Relaxed surfaces of Ca2V2O7 (P-1)

Miller indices refer to the conventional cell with roughly a = 6.7 Å, b = 7.0 Å, c = 7.0 Å, alpha = 85.8°, beta = 63.9°, gamma = 82.7°. A slab's termination, or an adsorbate's site, needn't be the most stable one. Unless it was free, the lattice is the bulk crystal's, which may come from another functional.

A (100) slab with H2O added as an adsorbate (8 Ca, 2 H, 29 O and 8 V atoms), relaxed in r2SCAN with the first 13 atoms held:
47
Lattice="6.9428 0 0 0.5127 7.0043 0 0 0 26.4522" pbc="T T F"
O 7.009 4.558 6.361
O 2.063 6.904 6.916
O 5.789 2.087 7.055
O 3.614 4.586 7.145
Ca 6.747 6.718 7.406
Ca 3.492 2.304 7.499
V 6.827 3.384 7.493
V 3.101 5.999 7.863
O 1.358 2.813 8.105
O 3.965 0.052 8.201
O 6.19 4.398 8.882
O 2.217 5.575 9.352
O 6.499 0.18 9.632
O 4.036 2.791 9.828
V 5.31 3.848 10.303
O 2.063 0.998 10.436
Ca 1.769 3.409 10.423
Ca 4.39 0.486 10.52
V 1.396 6.852 10.618
O 4.723 5.181 11.15
O 6.404 2.988 11.231
O 1.625 5.354 11.743
O 0.092 0.414 12.204
O 2.182 2.76 12.726
O 3.901 0.593 12.82
V 0.847 5.927 13.317
Ca 6.819 2.363 13.535
O 6.608 4.779 13.503
Ca 4.293 5.289 13.461
V 3.291 1.923 13.658
O 4.562 2.989 14.102
O 2.175 5.639 14.317
O 6.422 0.201 14.608
O 2.433 1.388 15.107
O 0.257 2.962 15.817
O 4.76 5.666 15.78
V 6.095 6.766 16.099
V 1.739 2.446 16.447
Ca 5.061 3.389 16.544
Ca 2.51 6.171 16.528
O 4.952 1.122 16.812
O 2.758 3.759 16.859
O 7.213 5.974 17.087
O 1.587 1.309 17.622
H 6.554 4.923 18.218
O 5.948 4.22 18.57
H 6.421 3.743 19.256

A (100) slab with H2O added as an adsorbate (8 Ca, 2 H, 29 O and 8 V atoms), relaxed in r2SCAN with the first 13 atoms held:
47
Lattice="6.9428 0 0 0.5127 7.0043 0 0 0 26.4522" pbc="T T F"
O 7.009 4.558 6.361
O 2.063 6.904 6.916
O 5.789 2.087 7.055
O 3.614 4.586 7.145
Ca 6.747 6.718 7.406
Ca 3.492 2.304 7.499
V 6.827 3.384 7.493
V 3.101 5.999 7.863
O 1.358 2.813 8.105
O 3.965 0.052 8.201
O 6.19 4.398 8.882
O 2.217 5.575 9.352
O 6.499 0.18 9.632
O 4.035 2.789 9.827
V 5.309 3.848 10.302
O 2.063 0.997 10.439
Ca 1.772 3.412 10.425
Ca 4.39 0.484 10.519
V 1.396 6.851 10.618
O 6.405 2.987 11.228
O 4.722 5.179 11.151
O 1.628 5.355 11.745
O 0.083 0.411 12.201
O 2.176 2.753 12.73
O 3.904 0.593 12.82
V 0.845 5.929 13.319
Ca 6.814 2.36 13.523
O 6.607 4.782 13.501
Ca 4.292 5.292 13.464
V 3.292 1.921 13.659
O 4.56 2.992 14.097
O 2.174 5.638 14.319
O 6.425 0.204 14.608
O 2.45 1.385 15.118
O 0.266 2.973 15.79
O 4.761 5.674 15.785
V 6.102 6.768 16.105
V 1.741 2.457 16.437
Ca 5.066 3.394 16.532
Ca 2.512 6.182 16.527
O 4.972 1.127 16.822
O 2.76 3.769 16.854
O 7.219 5.967 17.085
O 1.566 1.335 17.623
H 6.657 4.807 18.209
O 6.091 4.07 18.551
H 6.659 3.478 19.051

A (100) slab (8 Ca, 28 O and 8 V atoms), relaxed in r2SCAN with the first 13 atoms held:
44
Lattice="6.9428 0 0 0.5127 7.0043 0 0 0 26.4522" pbc="T T F"
O 7.009 4.558 6.361
O 2.063 6.904 6.916
O 5.789 2.087 7.055
O 3.614 4.586 7.145
Ca 6.747 6.718 7.406
Ca 3.492 2.304 7.499
V 6.827 3.384 7.493
V 3.101 5.999 7.863
O 1.358 2.813 8.105
O 3.965 0.052 8.201
O 6.19 4.398 8.882
O 2.217 5.575 9.352
O 6.499 0.18 9.632
O 4.04 2.785 9.823
V 5.311 3.846 10.302
O 2.063 0.995 10.444
Ca 1.773 3.415 10.417
Ca 4.387 0.481 10.509
V 1.391 6.852 10.624
O 4.712 5.177 11.145
O 6.405 2.991 11.236
O 1.595 5.351 11.745
O 0.09 0.42 12.207
O 2.224 2.781 12.714
O 3.917 0.596 12.807
V 0.807 5.923 13.328
Ca 4.242 5.292 13.443
Ca 6.854 2.356 13.534
O 6.566 4.776 13.508
V 3.317 1.927 13.649
O 4.588 2.987 14.129
O 2.13 5.591 14.32
O 6.409 0.196 14.6
O 2.436 1.374 15.067
O 0.327 2.958 15.846
O 4.662 5.72 15.752
V 6.039 6.777 16.089
V 1.8 2.386 16.457
Ca 5.136 3.467 16.451
Ca 2.392 6.056 16.545
O 5.015 1.185 16.81
O 2.839 3.682 16.897
O 7.077 5.871 17.036
O 1.618 1.211 17.589
